Relaxed structures from a DFT study of interstitial Na at the I2 stacking fault on (0001) in InN (P63mc)

They can include metastable forms and reference structures, such as a clean host or a free molecule. Learned potentials proposed many of the starting structures, and made any amorphous part.

A guest at one site (In96N96Na, charge +1), relaxed in r2SCAN:
193
Lattice="10.6427 -6.1446 0 0 12.2892 0 -1.7738 -1.0241 22.9259" pbc="T T T"
In 3.546 0.001 -0.002
In 1.773 3.072 -0.002
N 5.331 -3.09 2.137
N 8.848 -3.073 2.137
N 8.888 3.072 2.137
N -0.011 6.162 2.137
N 7.105 6.162 2.137
N 1.763 9.199 2.137
N 0.008 0.005 2.163
N 3.547 -0.01 2.182
N 7.086 0.005 2.163
N 1.765 3.077 2.182
N 5.329 3.077 2.181
N 3.547 6.134 2.163
In 8.875 -5.112 2.838
In 3.547 -2.089 2.785
In 7.083 -2.047 2.838
In 8.861 1.033 2.838
In -0.036 4.116 2.785
In 7.129 4.116 2.785
In 1.769 7.158 2.838
In 5.325 7.158 2.838
In 0.01 10.242 2.838
In 1.775 1.025 2.864
In 5.318 1.025 2.864
In 3.547 4.093 2.864
N 8.898 -5.097 5.011
N 3.547 -2.181 4.956
N 7.059 -2.036 5.011
N 8.839 1.048 5.011
N -0.115 4.162 4.956
N 7.21 4.162 4.956
N 1.767 7.131 5.011
N 5.327 7.131 5.011
N 0.035 10.253 5.011
N 1.818 1.05 5.059
N 5.276 1.05 5.059
N 3.547 4.044 5.059
In 3.547 -0.199 5.604
In 1.602 3.171 5.605
In 5.493 3.171 5.604
In 5.334 -3.122 5.714
In 8.82 -3.06 5.714
In 0.021 0.012 5.714
In 7.074 0.011 5.714
In 8.917 3.085 5.714
In 3.547 6.12 5.714
In -0.036 6.18 5.714
In 7.13 6.18 5.714
In 1.76 9.168 5.714
Na 3.548 2.048 6.809
N 3.548 0.013 7.843
N 1.786 3.065 7.843
N 5.31 3.065 7.843
N 5.321 -3.065 7.878
N 8.876 -3.077 7.878
N -0.027 -0.016 7.881
N 7.122 -0.016 7.881
N 8.862 3.068 7.878
N 0.007 6.14 7.878
N 7.088 6.14 7.878
N 3.548 6.175 7.881
N 1.774 9.225 7.878
In 8.855 -5.123 8.589
In 7.104 -2.06 8.589
In 3.548 -2.037 8.583
In 1.708 0.985 8.635
In 5.387 0.985 8.636
In 8.883 1.022 8.589
In 0.01 4.09 8.583
In 7.085 4.09 8.584
In 3.548 4.172 8.636
In 1.768 7.181 8.589
In 5.327 7.181 8.589
In -0.009 10.229 8.589
N 8.867 -5.121 10.756
N 3.548 -2.045 10.752
N 7.096 -2.05 10.757
N 1.769 1.021 10.778
N 5.327 1.021 10.779
N 8.871 1.024 10.757
N 0.003 4.095 10.752
N 3.548 4.102 10.779
N 7.093 4.095 10.752
N 1.773 7.17 10.757
N 5.323 7.17 10.757
N -0.001 10.239 10.756
In 7.095 -4.097 11.471
In 1.772 -1.036 11.477
In 5.323 -1.036 11.478
In 8.87 -1.025 11.464
In 3.548 2.048 11.47
In -0.011 2.052 11.477
In 7.106 2.052 11.478
In 1.764 5.127 11.478
In 5.331 5.127 11.478
In 8.868 5.12 11.464
In 0 8.192 11.471
In 3.548 8.193 11.464
N 7.095 -4.097 13.638
N 1.774 -1.026 13.64
N 5.321 -1.026 13.642
N 8.869 -1.024 13.633
N -0.002 2.049 13.64
N 3.547 2.048 13.635
N 7.096 2.049 13.641
N 1.772 5.121 13.642
N 5.323 5.121 13.641
N 8.869 5.12 13.633
N 0 8.193 13.638
N 3.547 8.193 13.633
In 5.32 -3.075 14.342
In 8.867 -3.071 14.342
In -0.001 -0.001 14.34
In 3.546 0 14.342
In 7.096 -0.001 14.34
In 1.773 3.071 14.342
In 5.32 3.072 14.342
In 8.871 3.074 14.342
In -0.003 6.145 14.342
In 3.547 6.146 14.34
In 7.098 6.145 14.342
In 1.774 9.214 14.342
N 5.32 -3.073 16.506
N 8.869 -3.073 16.505
N 0 0.001 16.503
N 3.545 0.001 16.504
N 7.094 0 16.504
N 1.773 3.07 16.504
N 5.319 3.071 16.505
N 8.869 3.073 16.506
N -0.002 6.144 16.506
N 3.547 6.144 16.504
N 7.095 6.145 16.506
N 1.773 9.217 16.505
In 7.095 -4.096 17.198
In 1.773 -1.024 17.2
In 5.318 -1.023 17.195
In 8.867 -1.025 17.199
In 0 2.048 17.2
In 3.546 2.048 17.201
In 7.094 2.049 17.197
In 1.773 5.118 17.195
In 5.321 5.12 17.197
In 8.871 5.122 17.197
In 0 8.193 17.198
In 3.546 8.192 17.199
N 7.095 -4.095 19.365
N 1.773 -1.023 19.368
N 5.315 -1.021 19.362
N 8.867 -1.026 19.366
N 0 2.047 19.368
N 3.545 2.047 19.369
N 7.093 2.05 19.364
N 1.773 5.115 19.362
N 5.321 5.119 19.364
N 8.873 5.123 19.363
N 0.001 8.193 19.365
N 3.544 8.193 19.366
In 5.319 -3.069 20.047
In 7.091 -0.001 20.047
In 8.868 3.075 20.047
In 0.001 6.142 20.047
In 3.544 6.142 20.047
In 7.097 6.144 20.047
In 8.87 -3.074 20.057
In 0.001 0.001 20.061
In 3.545 0.001 20.061
In 1.772 3.07 20.061
In 5.318 3.071 20.056
In 1.772 9.219 20.057
N 5.318 -3.067 22.215
N 8.87 -3.074 22.23
N 0.003 0.002 22.234
N 3.542 0.002 22.233
N 7.087 -0.001 22.215
N 1.772 3.068 22.233
N 5.318 3.071 22.23
N 8.87 3.078 22.215
N 0.003 6.139 22.215
N 3.542 6.139 22.215
N 7.1 6.143 22.215
N 1.772 9.219 22.23
In 7.086 -4.098 22.894
In -1.772 -1.023 22.913
In 5.317 -1.023 22.914
In 8.865 -1.017 22.893
In 3.546 2.048 22.923
In 7.101 2.047 22.894
In 1.772 5.117 22.914
In 5.323 5.127 22.894
In -0.006 8.187 22.894
In 3.551 8.187 22.893

A guest at one site (In96N96Na, charge +1), relaxed in r2SCAN:
193
Lattice="10.6427 -6.1446 0 0 12.2892 0 -1.7738 -1.0241 22.9259" pbc="T T T"
N 5.322 -3.073 2.149
N 7.095 0 2.15
N 5.321 3.071 2.148
N 0 6.144 2.149
N 3.548 6.144 2.15
N 8.868 -3.074 2.157
N 0 -0.001 2.164
N 3.548 0.001 2.157
N 1.775 3.071 2.157
N 8.87 3.071 2.158
N 7.095 6.145 2.158
N 1.773 9.216 2.157
In 8.868 -5.12 2.845
In 3.55 -2.05 2.832
In 7.092 -2.047 2.834
In 1.775 1.024 2.844
In 5.325 1.026 2.834
In 8.869 1.019 2.835
In 0 4.099 2.832
In 3.551 4.097 2.834
In 7.092 4.094 2.831
In 1.773 7.164 2.834
In 5.318 7.17 2.835
In 0 10.239 2.845
N 8.864 -5.118 5.023
N 3.555 -2.053 5.002
N 7.088 -2.045 5.004
N 1.779 1.026 5.022
N 5.328 1.027 5.004
N 8.869 1.015 5.004
N 0 4.104 5.002
N 3.554 4.1 5.004
N 7.088 4.091 5.002
N 1.774 7.16 5.004
N 5.314 7.172 5.004
N 0 10.235 5.023
In 5.325 -3.075 5.698
In 8.867 -3.056 5.673
In 0 -0.001 5.691
In 3.563 -0.007 5.673
In 7.095 -0.001 5.695
In 1.776 3.088 5.673
In 5.318 3.07 5.699
In 8.856 3.062 5.673
In 0 6.148 5.698
In 3.548 6.144 5.695
In 7.08 6.137 5.673
In 1.787 9.206 5.673
N 8.861 -3.031 7.849
N 3.588 -0.014 7.849
N 8.837 3.043 7.849
N 1.782 3.114 7.849
N 7.055 6.13 7.849
N 1.806 9.188 7.849
N 5.324 -3.074 7.871
N 0 -0.001 7.865
N 7.095 -0.001 7.866
N 5.319 3.07 7.871
N 0 6.147 7.871
N 3.548 6.144 7.866
In 8.765 -5.061 8.472
In 1.878 1.083 8.472
In 0 10.12 8.472
In 3.553 -2.052 8.566
In 7.081 -2.034 8.572
In 5.341 1.028 8.572
In 8.863 1.004 8.571
In 0 4.102 8.566
In 3.562 4.111 8.572
In 7.089 4.092 8.566
In 1.78 7.148 8.572
In 5.302 7.173 8.571
Na 0 -0.001 10.026
N 8.871 -5.122 10.747
N 3.592 -2.074 10.741
N 7.109 -2.052 10.745
N 1.772 1.022 10.747
N 5.312 1.013 10.745
N 8.865 1.037 10.745
N 0 4.147 10.741
N 3.534 4.092 10.745
N 7.051 4.07 10.741
N 1.778 7.181 10.745
N 5.331 7.158 10.745
N 0 10.243 10.747
In 7.097 -4.098 11.458
In 1.886 -1.089 11.548
In 5.347 -1.028 11.462
In 8.858 -1.001 11.462
In 3.545 2.046 11.458
In 7.08 2.027 11.461
In 0 2.177 11.548
In 1.784 5.143 11.462
In 5.295 5.117 11.461
In 8.757 5.055 11.548
In 0 8.195 11.458
In 3.563 8.171 11.462
N 7.094 -4.097 13.629
N 5.323 -1.025 13.631
N 8.867 -1.024 13.63
N 3.548 2.048 13.63
N 7.094 2.046 13.63
N 1.775 5.121 13.631
N 5.32 5.12 13.63
N 0 8.191 13.629
N 3.548 8.19 13.63
N 1.786 -1.032 13.68
N 0 2.062 13.68
N 8.856 5.112 13.679
In 5.319 -3.072 14.339
In -0.001 -0.001 14.345
In 7.095 -0.001 14.343
In 5.323 3.073 14.339
In 0 6.141 14.339
In 3.547 6.144 14.343
In 8.85 -3.062 14.36
In 3.566 0.01 14.36
In 8.868 3.05 14.36
In 1.792 3.082 14.36
In 7.076 6.154 14.36
In 1.774 9.194 14.36
N 5.32 -3.073 16.501
N 8.865 -3.071 16.515
N -0.001 -0.001 16.503
N 3.551 0.001 16.515
N 7.095 -0.001 16.504
N 1.777 3.073 16.515
N 5.322 3.072 16.501
N 8.869 3.067 16.515
N -0.001 6.143 16.501
N 3.547 6.144 16.504
N 7.091 6.146 16.515
N 1.773 9.212 16.515
In 7.091 -4.095 17.21
In 1.773 -1.025 17.201
In 5.324 -1.027 17.205
In 8.869 -1.021 17.206
In -0.001 2.047 17.201
In 3.552 2.05 17.21
In 7.092 2.046 17.206
In 1.773 5.123 17.205
In 5.318 5.117 17.206
In 8.868 5.119 17.202
In -0.001 8.188 17.21
In 3.551 8.19 17.206
N 7.094 -4.098 19.371
N 1.773 -1.025 19.364
N 5.322 -1.026 19.367
N 8.869 -1.024 19.368
N -0.001 2.046 19.364
N 3.549 2.048 19.371
N 7.094 2.048 19.368
N 1.773 5.121 19.367
N 5.321 5.119 19.368
N 8.869 5.12 19.365
N -0.001 8.192 19.371
N 3.548 8.192 19.368
In 5.321 -3.073 20.061
In 8.869 -3.074 20.059
In -0.001 -0.001 20.059
In 3.547 -0.002 20.057
In 7.095 0 20.059
In 1.772 3.071 20.057
In 5.322 3.072 20.063
In 8.868 3.073 20.06
In 0 6.144 20.061
In 3.548 6.143 20.059
In 7.096 6.143 20.06
In 1.773 9.217 20.059
N 5.322 -3.074 22.225
N 8.869 -3.074 22.225
N -0.001 -0.002 22.226
N 3.546 -0.002 22.222
N 7.095 0.001 22.224
N 1.772 3.071 22.222
N 5.322 3.072 22.228
N 8.868 3.073 22.227
N 0 6.145 22.225
N 3.548 6.143 22.224
N 7.096 6.143 22.227
N 1.773 9.217 22.225
In 7.095 -4.098 22.913
In 1.773 -1.024 22.913
In 5.321 -1.024 22.909
In 8.869 -1.025 22.908
In 0 2.046 22.913
In 3.546 2.047 22.906
In 7.096 2.048 22.915
In 1.774 5.119 22.909
In 5.322 5.121 22.915
In -0.001 8.193 22.913
In 3.547 8.192 22.908
In -1.774 11.264 22.918

A guest at one site (In96N96Na, charge +1), relaxed in r2SCAN:
193
Lattice="10.6427 -6.1446 0 0 12.2892 0 -1.7738 -1.0241 22.9259" pbc="T T T"
In 8.869 -3.073 -0.002
In 1.773 9.217 -0.002
N 5.321 -3.072 2.162
N 8.87 -3.073 2.163
N -0.001 -0.001 2.162
N 3.548 -0.001 2.162
N 7.095 0 2.159
N 1.774 3.072 2.162
N 5.32 3.071 2.16
N 8.869 3.072 2.162
N 0 6.143 2.162
N 3.547 6.144 2.159
N 7.095 6.144 2.162
N 1.774 9.218 2.163
In 7.096 -2.049 2.846
In 1.773 1.024 2.848
In 5.322 1.023 2.849
In 8.868 1.023 2.845
In 3.547 4.097 2.849
In 7.094 4.095 2.846
In 1.774 7.169 2.846
In 5.321 7.168 2.845
In 8.869 -5.121 2.851
In 3.548 -2.048 2.851
In 0 4.096 2.851
In -0.001 10.241 2.851
N 8.867 -5.122 5.02
N 3.549 -2.049 5.02
N 7.098 -2.05 5.012
N 1.774 1.024 5.017
N 5.323 1.023 5.018
N 8.869 1.024 5.012
N 0 4.098 5.02
N 3.547 4.098 5.018
N 7.092 4.095 5.013
N 1.774 7.171 5.012
N 5.321 7.168 5.012
N -0.002 10.24 5.02
In 5.327 -3.074 5.696
In 8.869 -3.072 5.7
In 0 0 5.7
In 3.548 0 5.699
In 7.099 -0.004 5.696
In 1.774 3.072 5.699
In 5.321 3.072 5.699
In 8.864 3.07 5.696
In 0.001 6.15 5.696
In 3.547 6.149 5.696
In 7.091 6.141 5.696
In 1.774 9.217 5.7
N 5.334 -3.077 7.866
N 8.873 -3.074 7.873
N -0.001 -0.001 7.873
N 3.549 -0.001 7.872
N 7.105 -0.009 7.866
N 1.774 3.074 7.872
N 5.318 3.07 7.872
N 8.857 3.068 7.866
N 7.086 6.136 7.866
N 0.003 6.157 7.866
N 3.545 6.157 7.866
N 1.774 9.221 7.873
In 8.856 -5.129 8.537
In 3.561 -2.055 8.537
In 5.334 1.016 8.537
In 0.001 4.111 8.537
In 3.547 4.111 8.537
In -0.013 10.234 8.537
In 7.101 -2.052 8.565
In 1.774 1.024 8.554
In 8.869 1.024 8.56
In 7.089 4.093 8.564
In 1.774 7.175 8.565
In 5.321 7.169 8.56
N 8.828 -5.133 10.719
N 3.579 -2.077 10.719
N 7.097 -2.049 10.744
N 1.774 1.024 10.735
N 5.362 1.011 10.719
N 8.869 1.024 10.737
N -0.009 4.138 10.719
N 3.557 4.138 10.719
N 7.093 4.095 10.744
N 1.774 7.17 10.744
N 5.321 7.168 10.737
N -0.032 10.212 10.719
In 7.074 -4.092 11.449
In 1.774 -1.147 11.352
In 5.326 -1.027 11.443
In 8.854 -1.009 11.449
In -0.106 2.109 11.352
In 3.653 2.109 11.353
In 7.116 2.053 11.449
In 1.774 5.126 11.443
In 5.336 5.136 11.449
In 8.864 5.117 11.443
In -0.006 8.172 11.449
In 3.553 8.172 11.449
Na 1.773 1.024 12.9
N 7.104 -4.108 13.622
N 1.773 -1.021 13.625
N 5.363 -1.049 13.617
N 8.883 -1.027 13.622
N 0.003 2.046 13.625
N 3.544 2.046 13.625
N 7.085 2.036 13.622
N 5.306 5.117 13.622
N 8.826 5.095 13.617
N 1.773 5.169 13.617
N -0.005 8.207 13.622
N 3.552 8.206 13.622
In 5.338 -3.092 14.336
In 8.87 -3.074 14.33
In 7.119 -0.006 14.336
In 5.319 3.071 14.33
In 8.851 3.053 14.336
In 7.07 6.139 14.336
In -0.008 6.168 14.336
In 3.555 6.168 14.336
In 1.773 9.219 14.33
In -0.111 -0.064 14.424
In 3.658 -0.064 14.425
In 1.773 3.2 14.425
N 5.325 -3.074 16.499
N 8.87 -3.074 16.495
N 7.098 -0.004 16.5
N 5.319 3.071 16.495
N 8.864 3.07 16.499
N 0 6.149 16.499
N 3.546 6.148 16.5
N 7.091 6.141 16.499
N 1.773 9.218 16.495
N -0.015 -0.009 16.551
N 3.561 -0.009 16.552
N 1.773 3.088 16.552
In 7.098 -4.101 17.202
In 1.773 -1.035 17.22
In 5.346 -1.04 17.232
In 8.873 -1.025 17.202
In 7.091 2.044 17.202
In -0.01 2.053 17.22
In 3.556 2.053 17.22
In 1.773 5.15 17.232
In 5.316 5.119 17.202
In 8.843 5.105 17.232
In -0.003 8.197 17.202
In 3.549 8.197 17.202
N 7.096 -4.098 19.364
N 1.773 -1.026 19.376
N 5.326 -1.028 19.384
N 8.87 -1.025 19.364
N -0.002 2.048 19.376
N 3.548 2.048 19.376
N 7.093 2.047 19.364
N 1.773 5.126 19.384
N 5.319 5.119 19.364
N 8.863 5.117 19.384
N -0.001 8.194 19.364
N 3.547 8.194 19.364
In 5.322 -3.079 20.07
In 8.866 -3.072 20.068
In -0.002 -0.002 20.069
In 3.548 -0.002 20.068
In 7.1 0.001 20.07
In 1.773 3.073 20.068
In 5.323 3.073 20.068
In 8.867 3.066 20.07
In -0.005 6.148 20.07
In 3.551 6.148 20.07
In 7.089 6.145 20.07
In 1.773 9.213 20.068
N 5.321 -3.075 22.231
N 8.868 -3.073 22.23
N -0.001 -0.001 22.231
N 3.547 -0.001 22.23
N 7.096 0 22.231
N 1.773 3.072 22.23
N 5.321 3.072 22.23
N 8.868 3.071 22.231
N -0.002 6.146 22.231
N 3.548 6.145 22.231
N 7.093 6.144 22.231
N 1.773 9.216 22.23
In 3.547 -4.096 22.923
In 1.773 -1.025 22.922
In 5.321 -1.025 22.919
In -0.001 2.048 22.922
In 3.547 2.047 22.921
In 7.095 2.048 22.923
In -1.774 5.119 22.923
In 1.773 5.12 22.919
In 5.321 5.12 22.923
In 8.868 5.119 22.922

A guest at one site (In96N96Na, charge +1), relaxed in r2SCAN:
193
Lattice="10.6427 -6.1446 0 0 12.2892 0 -1.7738 -1.0241 22.9259" pbc="T T T"
N 5.328 -3.072 2.161
N 8.874 -3.07 2.161
N 0.003 0.002 2.156
N 3.551 0 2.157
N 7.1 0.001 2.154
N 1.775 3.075 2.157
N 5.325 3.074 2.164
N 8.87 3.075 2.157
N 0.004 6.149 2.161
N 3.551 6.148 2.154
N 7.099 6.144 2.157
N 1.779 9.219 2.161
In 8.873 -5.12 2.842
In 3.553 -2.047 2.848
In 7.102 -2.045 2.845
In 1.777 1.026 2.841
In 5.325 1.022 2.841
In 8.87 1.028 2.844
In 0.004 4.1 2.848
In 3.548 4.101 2.841
In 1.78 7.172 2.845
In 5.326 7.167 2.844
In 0.003 10.243 2.842
In 7.099 4.098 2.852
N 8.875 -5.119 5.011
N 3.556 -2.048 5.021
N 7.107 -2.043 5.013
N 1.777 1.026 5.011
N 5.325 1.018 5.011
N 8.867 1.032 5.012
N 0.004 4.104 5.021
N 3.544 4.102 5.011
N 7.096 4.097 5.024
N 1.785 7.176 5.013
N 5.327 7.163 5.012
N 0.004 10.245 5.011
In 5.338 -3.077 5.684
In 8.875 -3.074 5.698
In 0.005 0.002 5.7
In 3.548 0.004 5.697
In 7.099 0.003 5.705
In 1.777 3.071 5.697
In 5.313 3.067 5.682
In 8.877 3.077 5.699
In 3.552 6.147 5.705
In 7.104 6.149 5.699
In 0.004 6.161 5.684
In 1.775 9.222 5.698
N 5.361 -3.089 7.852
N 8.885 -3.076 7.874
N 0.006 0.003 7.867
N 3.542 -0.003 7.873
N 7.101 0.003 7.879
N 1.769 3.069 7.873
N 5.292 3.055 7.851
N 8.875 3.087 7.875
N 3.553 6.147 7.879
N 7.111 6.142 7.875
N 0.005 6.187 7.852
N 1.779 9.232 7.874
In 3.589 -2.066 8.495
In 0.006 4.141 8.495
In 7.064 4.078 8.495
In 8.884 -5.123 8.574
In 7.116 -2.049 8.561
In 1.77 1.022 8.573
In 5.316 1.016 8.561
In 8.87 1.042 8.562
In 3.538 4.095 8.561
In 1.784 7.186 8.561
In 5.337 7.16 8.562
In 0.006 10.254 8.574
N 3.7 -2.13 10.675
N 7.147 -2.063 10.739
N 5.288 0.995 10.739
N 8.866 1.076 10.74
N 6.953 4.014 10.675
N 3.506 4.081 10.739
N 0.006 4.269 10.675
N 5.365 7.14 10.74
N 1.787 7.221 10.739
N 8.925 -5.147 10.77
N 1.728 0.998 10.769
N 0.005 10.302 10.77
In 2.002 -1.15 11.345
In 0.006 2.308 11.345
In 8.651 4.994 11.345
In 7.133 -4.112 11.452
In 5.394 -1.039 11.454
In 8.856 -0.954 11.454
In 3.521 2.032 11.452
In 7.052 2.001 11.454
In 5.259 5.106 11.454
In 1.797 5.19 11.454
In 3.602 8.146 11.454
In 0.006 8.233 11.452
Na 0.005 0.002 12.167
N 7.106 -4.097 13.624
N 1.734 -0.996 13.58
N 5.324 -1.024 13.621
N 8.878 -1.023 13.622
N 0.005 1.999 13.58
N 3.547 2.047 13.624
N 7.1 2.054 13.622
N 1.775 5.122 13.621
N 5.329 5.12 13.622
N 8.919 5.149 13.58
N 0.005 8.202 13.624
N 3.554 8.199 13.622
In 5.335 -3.074 14.33
In 8.888 -3.079 14.318
In 3.538 -0.005 14.318
In 7.1 0.002 14.335
In 1.765 3.066 14.318
In 5.319 3.07 14.33
In 8.875 3.092 14.318
In 3.553 6.147 14.335
In 7.116 6.139 14.318
In 0.005 6.156 14.33
In 1.778 9.236 14.318
In 0.005 0.003 14.609
N 5.328 -3.072 16.493
N 8.879 -3.074 16.486
N 3.545 -0.002 16.486
N 7.099 0.002 16.493
N 1.771 3.071 16.486
N 5.322 3.072 16.493
N 8.873 3.081 16.486
N 0.004 6.15 16.493
N 3.551 6.146 16.493
N 7.105 6.142 16.486
N 1.778 9.226 16.486
N 0.004 0.002 16.683
In 7.102 -4.097 17.191
In 5.326 -1.023 17.19
In 8.873 -1.021 17.189
In 3.548 2.048 17.191
In 7.098 2.049 17.189
In 1.778 5.123 17.19
In 5.324 5.122 17.189
In 0.004 8.198 17.191
In 3.552 8.194 17.189
In 1.82 -1.047 17.257
In 0.004 2.098 17.257
In 8.831 5.098 17.257
N 7.1 -4.095 19.356
N 1.787 -1.028 19.403
N 5.324 -1.022 19.355
N 8.872 -1.024 19.353
N 3.55 2.049 19.356
N 7.1 2.05 19.354
N 0.003 2.061 19.403
N 1.778 5.121 19.355
N 5.325 5.123 19.354
N 8.863 5.116 19.402
N 0.003 8.195 19.356
N 3.55 8.194 19.353
In 5.323 -3.07 20.052
In 8.862 -3.064 20.072
In 0.003 0.001 20.066
In 3.562 0.007 20.072
In 7.099 0.002 20.052
In 1.788 3.08 20.072
In 5.326 3.074 20.051
In 8.872 3.061 20.072
In 0.003 6.144 20.052
In 3.551 6.146 20.052
In 7.087 6.152 20.072
In 1.778 9.205 20.072
N 5.324 -3.071 22.218
N 8.868 -3.068 22.232
N 0.003 0.002 22.23
N 3.554 0.004 22.233
N 7.099 0.002 22.218
N 1.781 3.075 22.233
N 5.324 3.074 22.217
N 8.872 3.069 22.232
N 0.002 6.146 22.218
N 3.551 6.146 22.218
N 7.094 6.148 22.232
N 1.778 9.214 22.232
In 3.554 -4.097 22.919
In 7.096 -4.093 22.921
In -1.772 -1.023 22.915
In 1.778 -1.024 22.916
In 5.328 -1.024 22.914
In 7.095 2.048 22.916
In 0.002 2.051 22.916
In 3.554 2.052 22.923
In -1.771 5.126 22.919
In 1.777 5.126 22.914
In 5.322 5.119 22.916
In 0.004 8.191 22.921

A guest at one site (In96N96Na, charge +1), relaxed in r2SCAN:
193
Lattice="10.6427 -6.1446 0 0 12.2892 0 -1.7738 -1.0241 22.9259" pbc="T T T"
N 8.869 -3.068 2.142
N 8.868 3.076 2.141
N -0.001 6.149 2.143
N 3.547 6.149 2.142
N 7.095 6.149 2.143
N 5.32 -3.068 2.15
N -0.001 0.006 2.151
N 3.547 0.004 2.157
N 7.095 0.006 2.15
N 1.772 3.076 2.15
N 5.322 3.076 2.15
N 1.774 9.221 2.151
In 8.865 -5.114 2.828
In 3.547 -2.045 2.838
In 7.097 -2.045 2.825
In 1.772 1.029 2.838
In 5.322 1.029 2.837
In 8.871 1.031 2.827
In -0.004 4.102 2.827
In 3.547 4.104 2.825
In 7.098 4.102 2.827
In 1.773 7.169 2.828
In 5.32 7.169 2.827
In -0.004 10.244 2.824
N 8.861 -5.112 4.997
N 3.547 -2.049 5.016
N 7.102 -2.048 4.995
N 1.768 1.032 5.016
N 5.325 1.032 5.015
N 8.875 1.033 4.997
N -0.008 4.105 4.997
N 3.547 4.109 4.995
N 7.101 4.105 4.997
N 1.773 7.165 4.997
N 5.321 7.165 4.997
N -0.008 10.241 4.995
In 5.334 -3.077 5.666
In 8.872 -3.069 5.692
In -0.016 -0.002 5.666
In 3.547 0.005 5.684
In 7.11 -0.002 5.666
In 1.771 3.094 5.666
In 5.323 3.094 5.666
In 8.865 3.075 5.692
In -0.001 6.149 5.688
In 7.094 6.149 5.688
In 3.547 6.153 5.692
In 1.76 9.212 5.666
N 5.353 -3.095 7.842
N -0.041 -0.009 7.842
N 7.135 -0.008 7.842
N 1.765 3.12 7.842
N 5.329 3.12 7.842
N 1.741 9.194 7.842
N 8.871 -3.068 7.864
N 3.547 0.005 7.858
N 8.866 3.076 7.864
N -0.001 6.15 7.859
N 7.095 6.15 7.859
N 3.547 6.153 7.864
In 3.547 -2.162 8.465
In 1.669 1.089 8.465
In 5.424 1.089 8.465
In 8.848 -5.11 8.564
In 7.1 -2.046 8.559
In 8.888 1.034 8.565
In -0.015 4.117 8.565
In 3.547 4.108 8.559
In 7.109 4.117 8.565
In 1.767 7.154 8.564
In 5.326 7.154 8.565
In -0.006 10.243 8.559
Na 3.547 0.006 10.019
N 8.878 -5.125 10.738
N 7.139 -2.068 10.734
N 3.547 -2.04 10.74
N 1.775 1.029 10.74
N 5.318 1.028 10.74
N 8.858 1.02 10.738
N 0.013 4.099 10.738
N 7.081 4.098 10.738
N 3.547 4.153 10.734
N 1.769 7.188 10.738
N 5.324 7.188 10.738
N -0.045 10.221 10.734
In 7.11 -4.112 11.455
In 1.661 -1.083 11.541
In 5.432 -1.083 11.541
In 8.894 -1.021 11.455
In 0.001 2.053 11.451
In 7.092 2.052 11.451
In 3.547 2.183 11.541
In 1.763 5.15 11.455
In 5.331 5.15 11.455
In 8.842 5.123 11.455
In -0.016 8.177 11.455
In 3.547 8.201 11.451
N 7.095 -4.093 13.623
N 8.869 -1.018 13.624
N -0.002 2.054 13.622
N 7.095 2.054 13.623
N 1.772 5.127 13.623
N 5.322 5.127 13.624
N 8.866 5.126 13.623
N -0.001 8.197 13.623
N 3.547 8.197 13.622
N 1.76 -1.026 13.672
N 5.333 -1.026 13.673
N 3.547 2.068 13.673
In 8.866 -3.066 14.332
In 3.546 0.005 14.338
In 8.87 3.079 14.332
In -0.001 6.15 14.336
In 3.546 6.147 14.332
In 7.094 6.15 14.336
In 5.321 -3.089 14.353
In -0.02 0.016 14.353
In 7.113 0.016 14.353
In 1.754 3.089 14.353
In 5.339 3.088 14.353
In 1.773 9.201 14.353
N 5.32 -3.072 16.508
N 8.867 -3.067 16.494
N -0.004 0.007 16.508
N 3.546 0.005 16.496
N 7.097 0.007 16.508
N 1.769 3.079 16.508
N 5.324 3.079 16.508
N 8.869 3.077 16.494
N -0.001 6.15 16.497
N 3.546 6.149 16.494
N 7.094 6.149 16.497
N 1.773 9.218 16.508
In 7.097 -4.093 17.199
In 1.772 -1.02 17.195
In 5.32 -1.02 17.194
In 8.871 -1.022 17.198
In -0.005 2.055 17.203
In 3.546 2.053 17.194
In 7.099 2.055 17.203
In 1.773 5.129 17.199
In 5.32 5.129 17.198
In 8.865 5.123 17.199
In -0.004 8.196 17.199
In 3.546 8.193 17.203
N 7.095 -4.092 19.361
N 1.773 -1.02 19.358
N 5.319 -1.02 19.357
N 8.869 -1.021 19.36
N -0.001 2.052 19.364
N 3.546 2.052 19.357
N 7.096 2.053 19.364
N 1.773 5.126 19.361
N 5.32 5.126 19.36
N 8.868 5.124 19.361
N -0.001 8.198 19.361
N 3.546 8.197 19.364
In 7.094 0.003 20.05
In 5.319 3.077 20.05
In 5.32 -3.067 20.052
In 8.868 -3.068 20.054
In 0 0.003 20.053
In 3.546 0.004 20.052
In 1.774 3.076 20.052
In 8.869 3.077 20.056
In -0.001 6.15 20.052
In 3.547 6.149 20.054
In 7.095 6.148 20.052
In 1.772 9.222 20.053
N 5.319 -3.067 22.218
N 8.869 -3.069 22.218
N 0 0.003 22.22
N 3.545 0.003 22.219
N 7.093 0.003 22.215
N 1.773 3.075 22.218
N 5.319 3.076 22.215
N 8.869 3.077 22.221
N 3.547 6.15 22.218
N 7.095 6.148 22.217
N -0.001 6.15 22.217
N 1.773 9.223 22.22
In 8.869 -7.163 22.908
In 3.546 -4.092 22.906
In 7.094 -4.092 22.901
In 1.773 -1.02 22.911
In 5.32 -1.019 22.906
In 8.868 -1.019 22.902
In -0.001 2.051 22.906
In 3.547 2.051 22.906
In 7.093 2.052 22.899
In 1.773 5.125 22.901
In 5.321 5.124 22.902
In 0.001 8.197 22.908
